Relaxed structures: SrAuSi

In SrAuSi, one Si atom in 8 was replaced by Ga, Sn or Pb. All runs used one cell of 24 atoms, in which the atoms and the lattice relaxed.

SrAuSi (P-6m2), relaxed in PBEsol+SOC (our DFT code):
{"group": "P-6m2", "cell": {"a": 4.247, "c": 4.554}, "sites": [["Au", "1f", "2/3", "1/3", 0.5], ["Si", "1d", "1/3", "2/3", 0.5], ["Sr", "1a", 0, 0, 0]]}

SrAuSi (P-6m2), relaxed in r2SCAN+SOC (our DFT code):
{"group": "P-6m2", "cell": {"a": 4.27, "c": 4.626}, "sites": [["Au", "1b", 0, 0, 0.5], ["Si", "1d", "1/3", "2/3", 0.5], ["Sr", "1e", "2/3", "1/3", 0]]}

Ga substituting for Si in SrAuSi (P-6m2), 1 in 8, relaxed in r2SCAN (our DFT code):
{"group": "P3m1", "cell": {"a": 8.634, "c": 9.161}, "sites": [["Au", "1c", "2/3", "1/3", 0.25], ["Au", "1c", "2/3", "1/3", 0.75], ["Au", "3d", 0.1665, 0.333, 0.75], ["Au", "3d", 0.1721, 0.3442, 0.25], ["Ga", "1a", 0, 0, 0.25], ["Si", "1a", 0, 0, 0.7498], ["Si", "3d", 0.5004, 0.0008, 0.7501], ["Si", "3d", 0.5016, 0.0032, 0.2501], ["Sr", "1b", "1/3", "2/3", 0.5034], ["Sr", "1b", "1/3", "2/3", 0.9966], ["Sr", "3d", 0.3372, 0.1686, 0.9995], ["Sr", "3d", 0.3372, 0.1686, 0.5005]]}

Ga substituting for Si in SrAuSi (P-6m2), 1 in 8, relaxed in PBEsol (VASP):
{"group": "P3m1", "cell": {"a": 8.591, "c": 9.005}, "sites": [["Au", "1c", "2/3", "1/3", 0.2501], ["Au", "1c", "2/3", "1/3", 0.7499], ["Au", "3d", 0.1665, 0.3331, 0.7499], ["Au", "3d", 0.1725, 0.345, 0.2502], ["Ga", "1a", 0, 0, 0.2502], ["Si", "1a", 0, 0, 0.7495], ["Si", "3d", 0.5004, 0.0009, 0.7506], ["Si", "3d", 0.5019, 0.0039, 0.2494], ["Sr", "1b", "1/3", "2/3", 0.5038], ["Sr", "1b", "1/3", "2/3", 0.9963], ["Sr", "3d", 0.3368, 0.1684, 0.9994], ["Sr", "3d", 0.337, 0.1685, 0.5005]]}

Ga substituting for Si in SrAuSi (P-6m2), 1 in 8, relaxed in PBEsol+SOC (our DFT code):
{"group": "P3m1", "cell": {"a": 8.547, "c": 9.038}, "sites": [["Au", "1c", "2/3", "1/3", 0.25], ["Au", "1c", "2/3", "1/3", 0.75], ["Au", "3d", 0.1665, 0.333, 0.75], ["Au", "3d", 0.1724, 0.3448, 0.25], ["Ga", "1a", 0, 0, 0.2499], ["Si", "1a", 0, 0, 0.75], ["Si", "3d", 0.5002, 0.0005, 0.75], ["Si", "3d", 0.5018, 0.0035, 0.2501], ["Sr", "1b", "1/3", "2/3", 0.5034], ["Sr", "1b", "1/3", "2/3", 0.9966], ["Sr", "3d", 0.3368, 0.1684, 0.5006], ["Sr", "3d", 0.3368, 0.1684, 0.9994]]}

Ga substituting for Si in SrAuSi (P-6m2), 1 in 8, relaxed in r2SCAN+SOC (our DFT code):
{"group": "P-6m2", "cell": {"a": 8.596, "c": 9.182}, "sites": [["Au", "1e", "2/3", "1/3", 0], ["Au", "1f", "2/3", "1/3", 0.5], ["Au", "3j", 0.1724, 0.3447, 0], ["Au", "3k", 0.1665, 0.333, 0.5], ["Ga", "1a", 0, 0, 0], ["Si", "1b", 0, 0, 0.5], ["Si", "3j", 0.5018, 0.0035, 0], ["Si", "3k", 0.5003, 0.0006, 0.5], ["Sr", "2h", "1/3", "2/3", 0.2536], ["Sr", "6n", 0.337, 0.1685, 0.2506]]}

Sn substituting for Si in SrAuSi (P-6m2), 1 in 8, relaxed in r2SCAN (our DFT code):
{"group": "P-6m2", "cell": {"a": 8.675, "c": 9.229}, "sites": [["Au", "1e", "2/3", "1/3", 0], ["Au", "1f", "2/3", "1/3", 0.5], ["Au", "3j", 0.1803, 0.3606, 0], ["Au", "3k", 0.1664, 0.3327, 0.5], ["Si", "1b", 0, 0, 0.5], ["Si", "3j", 0.504, 0.0079, 0], ["Si", "3k", 0.0001, 0.5, 0.5], ["Sn", "1a", 0, 0, 0], ["Sr", "2h", "1/3", "2/3", 0.2559], ["Sr", "6n", 0.338, 0.169, 0.2542]]}

Sn substituting for Si in SrAuSi (P-6m2), 1 in 8, relaxed in PBEsol (VASP):
{"group": "P-6m2", "cell": {"a": 8.63, "c": 9.074}, "sites": [["Au", "1e", "2/3", "1/3", 0], ["Au", "1f", "2/3", "1/3", 0.5], ["Au", "3j", 0.1802, 0.3604, 0], ["Au", "3k", 0.1663, 0.3327, 0.5], ["Si", "1b", 0, 0, 0.5], ["Si", "3j", 0.504, 0.0081, 0], ["Si", "3k", 0.0001, 0.5001, 0.5], ["Sn", "1a", 0, 0, 0], ["Sr", "2h", "1/3", "2/3", 0.2563], ["Sr", "6n", 0.3384, 0.1692, 0.2545]]}

Sn substituting for Si in SrAuSi (P-6m2), 1 in 8, relaxed in PBEsol+SOC (our DFT code):
{"group": "P-6m2", "cell": {"a": 8.578, "c": 9.135}, "sites": [["Au", "1e", "2/3", "1/3", 0], ["Au", "1f", "2/3", "1/3", 0.5], ["Au", "3j", 0.1797, 0.3594, 0], ["Au", "3k", 0.1664, 0.3327, 0.5], ["Si", "1b", 0, 0, 0.5], ["Si", "3j", 0.5036, 0.0072, 0], ["Si", "3k", 0.0002, 0.5001, 0.5], ["Sn", "1a", 0, 0, 0], ["Sr", "2h", "1/3", "2/3", 0.2555], ["Sr", "6n", 0.3378, 0.1689, 0.2543]]}

Sn substituting for Si in SrAuSi (P-6m2), 1 in 8, relaxed in r2SCAN+SOC (our DFT code):
{"group": "P-6m2", "cell": {"a": 8.631, "c": 9.267}, "sites": [["Au", "1e", "2/3", "1/3", 0], ["Au", "1f", "2/3", "1/3", 0.5], ["Au", "3j", 0.1799, 0.3598, 0], ["Au", "3k", 0.1664, 0.3327, 0.5], ["Si", "1b", 0, 0, 0.5], ["Si", "3j", 0.5036, 0.0072, 0], ["Si", "3k", 0.0002, 0.5001, 0.5], ["Sn", "1a", 0, 0, 0], ["Sr", "2h", "1/3", "2/3", 0.2556], ["Sr", "6n", 0.3377, 0.1688, 0.2545]]}

Pb substituting for Si in SrAuSi (P-6m2), 1 in 8, relaxed in r2SCAN (our DFT code):
{"group": "P-6m2", "cell": {"a": 8.717, "c": 9.186}, "sites": [["Au", "1e", "2/3", "1/3", 0], ["Au", "1f", "2/3", "1/3", 0.5], ["Au", "3j", 0.1853, 0.3707, 0], ["Au", "3k", 0.1662, 0.3323, 0.5], ["Pb", "1a", 0, 0, 0], ["Si", "1b", 0, 0, 0.5], ["Si", "3j", 0.5052, 0.0105, 0], ["Si", "3k", 0.5002, 0.0003, 0.5], ["Sr", "2h", "1/3", "2/3", 0.2595], ["Sr", "6n", 0.3394, 0.1697, 0.2555]]}

Pb substituting for Si in SrAuSi (P-6m2), 1 in 8, relaxed in PBEsol (VASP):
{"group": "P-6m2", "cell": {"a": 8.669, "c": 9.04}, "sites": [["Au", "1e", "2/3", "1/3", 0], ["Au", "1f", "2/3", "1/3", 0.5], ["Au", "3j", 0.185, 0.3699, 0], ["Au", "3k", 0.1662, 0.3324, 0.5], ["Pb", "1a", 0, 0, 0], ["Si", "1b", 0, 0, 0.5], ["Si", "3j", 0.5052, 0.0105, 0], ["Si", "3k", 0.5001, 0.0001, 0.5], ["Sr", "2h", "1/3", "2/3", 0.2595], ["Sr", "6n", 0.3397, 0.1699, 0.2558]]}

Pb substituting for Si in SrAuSi (P-6m2), 1 in 8, relaxed in PBEsol+SOC (our DFT code):
{"group": "P-6m2", "cell": {"a": 8.61, "c": 9.12}, "sites": [["Au", "1e", "2/3", "1/3", 0], ["Au", "1f", "2/3", "1/3", 0.5], ["Au", "3j", 0.1849, 0.3698, 0], ["Au", "3k", 0.1663, 0.3325, 0.5], ["Pb", "1a", 0, 0, 0], ["Si", "1b", 0, 0, 0.5], ["Si", "3j", 0.5051, 0.0101, 0], ["Si", "3k", 0.5001, 0.0003, 0.5], ["Sr", "2h", "1/3", "2/3", 0.2585], ["Sr", "6n", 0.3387, 0.1693, 0.255]]}

Pb substituting for Si in SrAuSi (P-6m2), 1 in 8, relaxed in r2SCAN+SOC (our DFT code):
{"group": "P-6m2", "cell": {"a": 8.664, "c": 9.253}, "sites": [["Au", "1e", "2/3", "1/3", 0], ["Au", "1f", "2/3", "1/3", 0.5], ["Au", "3j", 0.1852, 0.3704, 0], ["Au", "3k", 0.1663, 0.3325, 0.5], ["Pb", "1a", 0, 0, 0], ["Si", "1b", 0, 0, 0.5], ["Si", "3j", 0.505, 0.01, 0], ["Si", "3k", 0.5002, 0.0004, 0.5], ["Sr", "2h", "1/3", "2/3", 0.2586], ["Sr", "6n", 0.3383, 0.1692, 0.255]]}
